Relaxed structures from a DFT study of these cases:
- Al vacancy in Al3Zr (Pm-3m)
- Zr vacancy in Al3Zr (Pm-3m)
- interstitial Al in Al3Zr (Pm-3m)
- interstitial Zr in Al3Zr (Pm-3m)
- Zr on Al's site in Al3Zr (Pm-3m)
- Al on Zr's site in Al3Zr (Pm-3m)

They can include metastable forms and reference structures, such as a clean host or a free molecule. Learned potentials proposed many of the starting structures, and made any amorphous part.

A periodic cell (Al161Zr55), relaxed in r2SCAN:
216
Lattice="12.2604 0 12.2604 0 12.2604 12.2604 0 -12.2604 12.2604" pbc="T T T"
Al 0 -2.039 2.043
Zr 0 2.043 2.043
Zr 0 -0.077 4.164
Zr 0 4.164 4.164
Al 0 -2.055 6.142
Al 2.06 0.007 6.139
Al 0 2.043 6.126
Al 2.06 4.08 6.139
Al 0 6.142 6.142
Zr 0 -4.087 8.174
Al 2.046 -2.044 8.184
Al 6.13 -2.045 8.174
Zr 0 0 8.176
Zr 4.091 -0.001 8.172
Zr 8.17 -0.001 8.175
Al 2.043 2.043 8.181
Al 6.13 2.043 8.174
Zr 0 4.086 8.176
Al 2.046 6.13 8.184
Zr 0 8.174 8.174
Al 0 -10.217 10.221
Al 0 -6.118 10.205
Al 2.046 -4.077 10.217
Al 6.13 -4.087 10.215
Al 0 -2.04 10.22
Al 4.083 -2.043 10.218
Al 8.163 -2.048 10.212
Al 2.042 0.003 10.218
Al 6.122 0.001 10.216
Al 10.201 0.007 10.209
Al 0 2.043 10.218
Al 4.083 2.043 10.216
Al 8.175 2.043 10.223
Al 2.042 4.083 10.218
Al 6.122 4.086 10.216
Al 0 6.127 10.22
Al 4.083 6.129 10.218
Al 2.046 8.163 10.217
Al 0 10.205 10.205
Zr 0 -8.097 12.183
Zr 8.143 -0.014 12.247
Zr 8.143 4.1 12.247
Zr 0 12.183 12.183
Al 2.041 -10.217 12.27
Al 2.06 -6.122 12.268
Zr 0 -4.085 12.261
Zr 4.091 -4.089 12.259
Zr 8.17 -4.085 12.259
Al 10.201 -2.052 12.268
Al 2.042 -2.043 12.264
Al 6.122 -2.045 12.261
Zr 0 0.004 12.264
Zr 4.081 -0.001 12.26
Al 2.043 2.043 12.26
Al 6.125 2.043 12.267
Al 10.22 2.043 12.27
Zr 0 4.083 12.264
Zr 4.081 4.087 12.26
Al 2.042 6.129 12.264
Al 6.122 6.132 12.261
Zr 0 8.171 12.261
Al 2.06 10.209 12.268
Al 2.041 -12.251 14.304
Al 4.066 -10.217 14.304
Al 2.041 -8.183 14.304
Al 0 -6.135 14.304
Al 4.085 -6.136 14.304
Al 8.177 -6.129 14.304
Al 2.043 -4.08 14.304
Al 6.13 -4.087 14.304
Al 0 -2.043 14.304
Al 4.083 -2.045 14.304
Al 8.175 -2.037 14.304
Al 2.043 0 14.304
Al 6.125 0.007 14.304
Al 10.22 0.009 14.304
Al 0 2.043 14.304
Al 4.082 2.043 14.304
Al 8.195 2.043 14.304
Al 2.043 4.087 14.304
Al 6.125 4.08 14.304
Al 10.22 4.078 14.304
Al 0 6.129 14.304
Al 4.083 6.131 14.304
Al 8.175 6.124 14.304
Al 2.043 8.167 14.304
Al 6.13 8.174 14.304
Al 2.041 -10.217 16.338
Al 2.06 -6.122 16.34
Al 6.138 -6.129 16.346
Zr 0 -4.085 16.347
Zr 4.091 -4.089 16.348
Zr 8.17 -4.085 16.348
Al 10.201 -2.052 16.34
Al 2.042 -2.043 16.344
Al 6.122 -2.045 16.346
Zr 0 0.004 16.343
Zr 4.081 -0.001 16.348
Al 2.043 2.043 16.347
Al 6.125 2.043 16.34
Al 10.22 2.043 16.338
Zr 0 4.083 16.343
Zr 4.081 4.087 16.348
Al 2.042 6.129 16.344
Al 6.122 6.132 16.346
Al 10.201 6.139 16.34
Zr 0 8.171 16.347
Zr 4.091 8.175 16.348
Zr 8.17 8.172 16.348
Al 2.06 10.209 16.34
Zr 4.117 -8.16 16.361
Zr 8.143 -0.014 16.361
Zr 8.143 4.1 16.361
Al 4.085 -10.217 18.385
Al 8.177 -10.217 18.392
Al 6.138 -8.174 18.392
Al 4.097 -6.126 18.395
Al 8.177 -6.131 18.39
Al 2.046 -4.077 18.391
Al 6.13 -4.087 18.393
Al 10.215 -4.097 18.391
Al 0 -2.04 18.388
Al 4.083 -2.043 18.39
Al 8.163 -2.048 18.395
Al 2.042 0.003 18.39
Al 6.122 0.001 18.392
Al 10.201 0.007 18.399
Al 0 2.043 18.39
Al 4.083 2.043 18.392
Al 8.175 2.043 18.385
Al 2.042 4.083 18.39
Al 6.122 4.086 18.392
Al 10.201 4.08 18.399
Al 0 6.127 18.388
Al 4.083 6.129 18.39
Al 8.163 6.135 18.395
Al 2.046 8.163 18.391
Al 6.13 8.174 18.393
Al 4.097 10.212 18.395
Zr 4.091 -8.173 20.432
Zr 8.17 -8.173 20.436
Al 6.13 -6.128 20.434
Al 10.215 -6.13 20.424
Zr 4.09 -4.087 20.434
Zr 8.17 -4.087 20.434
Al 2.046 -2.044 20.424
Al 6.13 -2.045 20.434
Al 10.215 -2.044 20.444
Zr 0 0 20.432
Zr 4.091 -0.001 20.436
Zr 8.17 -0.001 20.432
Al 2.043 2.043 20.427
Al 6.13 2.043 20.434
Al 10.217 2.043 20.441
Zr 0 4.086 20.432
Zr 4.091 4.088 20.436
Zr 8.17 4.088 20.432
Al 2.046 6.13 20.424
Al 6.13 6.132 20.434
Al 10.215 6.13 20.444
Zr 4.09 8.174 20.434
Zr 8.17 8.174 20.434
Al 10.201 -8.181 22.469
Al 8.163 -6.126 22.473
Al 6.13 -4.087 22.475
Al 10.215 -4.077 22.477
Al 4.097 -2.048 22.473
Al 8.177 -2.043 22.478
Al 2.06 0.007 22.469
Al 6.138 0.001 22.476
Al 10.219 0.003 22.478
Al 4.085 2.043 22.483
Al 8.177 2.043 22.476
Al 2.06 4.08 22.469
Al 6.138 4.086 22.476
Al 10.219 4.083 22.478
Al 4.097 6.135 22.473
Al 8.177 6.129 22.478
Al 10.215 8.163 22.477
Al 10.201 -6.122 24.528
Zr 4.091 -4.085 24.52
Zr 8.17 -4.089 24.52
Al 6.138 -2.045 24.521
Al 10.219 -2.043 24.524
Zr 4.117 -0.014 24.507
Zr 8.179 -0.001 24.52
Al 6.135 2.043 24.527
Al 10.218 2.043 24.521
Zr 4.117 4.1 24.507
Zr 8.179 4.087 24.52
Al 6.138 6.132 24.521
Al 10.219 6.129 24.524
Al 10.217 -4.08 26.564
Al 4.085 -2.037 26.564
Al 8.177 -2.045 26.564
Al 6.135 0.007 26.564
Al 10.218 0 26.564
Al 8.179 2.043 26.564
Al 6.135 4.08 26.564
Al 10.218 4.087 26.564
Al 10.217 8.167 26.564
Al 6.138 -2.045 28.607
Al 10.219 -2.043 28.604
Zr 4.117 -0.014 28.621
Zr 8.179 -0.001 28.608
Al 6.135 2.043 28.601
Al 10.218 2.043 28.607
Zr 8.179 4.087 28.608
Al 10.219 6.129 28.604
Al 10.215 -4.077 30.651
Al 8.177 -2.043 30.65
Al 6.138 0.001 30.652
Al 10.219 0.003 30.65
Al 10.219 4.083 30.65
Al 10.215 -2.044 32.684
Al 10.217 2.043 32.687

A periodic cell (Al163Zr53), relaxed in r2SCAN:
216
Lattice="12.2604 0 12.2604 0 12.2604 12.2604 0 -12.2604 12.2604" pbc="T T T"
Al 0 0 0
Al 0 -1.993 1.993
Al 1.993 0 1.993
Al 0 1.993 1.993
Zr 0 -4.087 4.087
Al 2.034 -2.034 4.085
Zr 0 0 4.129
Zr 4.087 0 4.087
Al 2.034 2.034 4.085
Zr 0 4.087 4.087
Al 0 -6.13 6.13
Al 2.044 -4.086 6.13
Al 0 -2.05 6.134
Al 4.086 -2.044 6.13
Al 2.05 0 6.134
Al 6.13 0 6.13
Al 0 2.05 6.134
Al 4.086 2.044 6.13
Al 2.044 4.086 6.13
Al 0 6.13 6.13
Zr 0 -8.174 8.174
Al 2.044 -6.131 8.174
Zr 0 -4.087 8.174
Zr 4.086 -4.086 8.174
Al 2.044 -2.044 8.178
Al 6.131 -2.044 8.174
Zr 0 0 8.17
Zr 4.087 0 8.174
Zr 8.174 0 8.174
Al 2.044 2.044 8.178
Al 6.131 2.044 8.174
Zr 0 4.087 8.174
Zr 4.086 4.086 8.174
Al 2.044 6.131 8.174
Zr 0 8.174 8.174
Al 2.034 -8.176 10.226
Al 0 -6.126 10.211
Al 4.086 -6.131 10.217
Al 2.044 -4.082 10.217
Al 6.131 -4.086 10.217
Al 0 -2.042 10.218
Al 4.082 -2.044 10.217
Al 8.176 -2.034 10.226
Al 2.042 0 10.218
Al 6.126 0 10.211
Al 0 2.042 10.218
Al 4.082 2.044 10.217
Al 8.176 2.034 10.226
Al 2.044 4.082 10.217
Al 6.131 4.086 10.217
Al 0 6.126 10.211
Al 4.086 6.131 10.217
Al 2.034 8.176 10.226
Al 0 -10.268 10.268
Al 10.268 0 10.268
Al 0 10.268 10.268
Al 1.993 -10.268 12.26
Zr 4.087 -8.174 12.26
Zr 0 -8.132 12.26
Al 2.05 -6.126 12.26
Al 6.13 -6.13 12.26
Zr 0 -4.09 12.26
Zr 4.087 -4.087 12.26
Zr 8.174 -4.087 12.26
Al 2.042 -2.042 12.26
Al 6.126 -2.05 12.26
Al 10.268 -1.993 12.26
Zr 0 0 12.26
Zr 4.09 0 12.26
Zr 8.132 0 12.26
Al 2.042 2.042 12.26
Al 6.126 2.05 12.26
Al 10.268 1.993 12.26
Zr 0 4.09 12.26
Zr 4.087 4.087 12.26
Zr 8.174 4.087 12.26
Al 2.05 6.126 12.26
Al 6.13 6.13 12.26
Zr 0 8.132 12.26
Zr 4.087 8.174 12.26
Al 1.993 10.268 12.26
Al 2.034 -8.176 14.295
Al 6.13 -8.174 14.304
Al 0 -6.126 14.31
Al 4.086 -6.131 14.304
Al 8.174 -6.13 14.304
Al 2.044 -4.082 14.304
Al 6.131 -4.086 14.304
Al 0 -2.042 14.303
Al 4.082 -2.044 14.304
Al 8.176 -2.034 14.295
Al 2.042 0 14.303
Al 6.126 0 14.31
Al 10.268 0 14.253
Al 0 2.042 14.303
Al 4.082 2.044 14.304
Al 8.176 2.034 14.295
Al 2.044 4.082 14.304
Al 6.131 4.086 14.304
Al 0 6.126 14.31
Al 4.086 6.131 14.304
Al 8.174 6.13 14.304
Al 2.034 8.176 14.295
Al 6.13 8.174 14.304
Al 6.13 -10.217 16.347
Zr 4.081 -8.18 16.341
Zr 8.174 -8.174 16.346
Al 2.044 -6.131 16.347
Al 6.13 -6.13 16.348
Al 10.217 -6.13 16.347
Zr 0 -4.087 16.347
Zr 4.086 -4.086 16.346
Zr 8.18 -4.081 16.341
Al 2.044 -2.044 16.343
Al 6.131 -2.044 16.347
Al 10.226 -2.034 16.345
Zr 4.087 0 16.347
Zr 8.174 0 16.347
Al 2.044 2.044 16.343
Al 6.131 2.044 16.347
Al 10.226 2.034 16.345
Zr 0 4.087 16.347
Zr 4.086 4.086 16.346
Zr 8.18 4.081 16.341
Al 2.044 6.131 16.347
Al 6.13 6.13 16.348
Al 10.217 6.13 16.347
Zr 4.081 8.18 16.341
Zr 8.174 8.174 16.346
Al 6.13 10.217 16.347
Zr 0 0 16.351
Al 8.174 -10.217 18.391
Al 6.13 -8.173 18.391
Al 10.217 -8.174 18.391
Al 4.087 -6.13 18.391
Al 8.173 -6.13 18.391
Al 2.044 -4.086 18.391
Al 6.13 -4.087 18.391
Al 10.217 -4.086 18.39
Al 0 -2.05 18.386
Al 4.086 -2.044 18.391
Al 8.174 -2.044 18.39
Al 2.05 0 18.386
Al 6.13 0 18.391
Al 10.211 0 18.395
Al 0 2.05 18.386
Al 4.086 2.044 18.391
Al 8.174 2.044 18.39
Al 2.044 4.086 18.391
Al 6.13 4.087 18.391
Al 10.217 4.086 18.39
Al 4.087 6.13 18.391
Al 8.173 6.13 18.391
Al 6.13 8.173 18.391
Al 10.217 8.174 18.391
Al 8.174 10.217 18.391
Zr 8.18 -8.18 20.44
Al 6.13 -6.13 20.433
Al 10.217 -6.131 20.435
Zr 4.081 -4.081 20.44
Zr 8.174 -4.086 20.435
Al 2.034 -2.034 20.436
Al 6.13 -2.044 20.435
Al 10.217 -2.044 20.439
Zr 0 0 20.392
Zr 4.087 0 20.434
Zr 8.174 0 20.434
Al 2.034 2.034 20.436
Al 6.13 2.044 20.435
Al 10.217 2.044 20.439
Zr 4.081 4.081 20.44
Zr 8.174 4.086 20.435
Al 6.13 6.13 20.433
Al 10.217 6.131 20.435
Zr 8.18 8.18 20.44
Al 10.226 -8.176 22.487
Al 8.174 -6.131 22.477
Al 6.13 -4.086 22.477
Al 10.217 -4.082 22.477
Al 4.085 -2.034 22.487
Al 8.178 -2.044 22.477
Al 1.993 0 22.528
Al 6.134 0 22.471
Al 10.218 0 22.478
Al 4.085 2.034 22.487
Al 8.178 2.044 22.477
Al 6.13 4.086 22.477
Al 10.217 4.082 22.477
Al 8.174 6.131 22.477
Al 10.226 8.176 22.487
Al 10.211 -6.126 24.521
Zr 8.174 -4.087 24.521
Al 6.134 -2.05 24.521
Al 10.218 -2.042 24.521
Zr 4.129 0 24.521
Zr 8.17 0 24.521
Al 6.134 2.05 24.521
Al 10.218 2.042 24.521
Zr 8.174 4.087 24.521
Al 10.211 6.126 24.521
Al 10.226 -8.176 26.555
Al 10.217 -4.082 26.564
Al 4.085 -2.034 26.555
Al 8.178 -2.044 26.564
Al 6.134 0 26.57
Al 10.218 0 26.563
Al 4.085 2.034 26.555
Al 8.178 2.044 26.564
Al 10.217 4.082 26.564
Al 10.226 8.176 26.555
Al 10.217 -2.044 28.603
Zr 8.174 0 28.607
Al 10.217 2.044 28.603
Al 10.211 0 30.647
Al 10.226 -2.034 32.696
Al 10.226 2.034 32.696
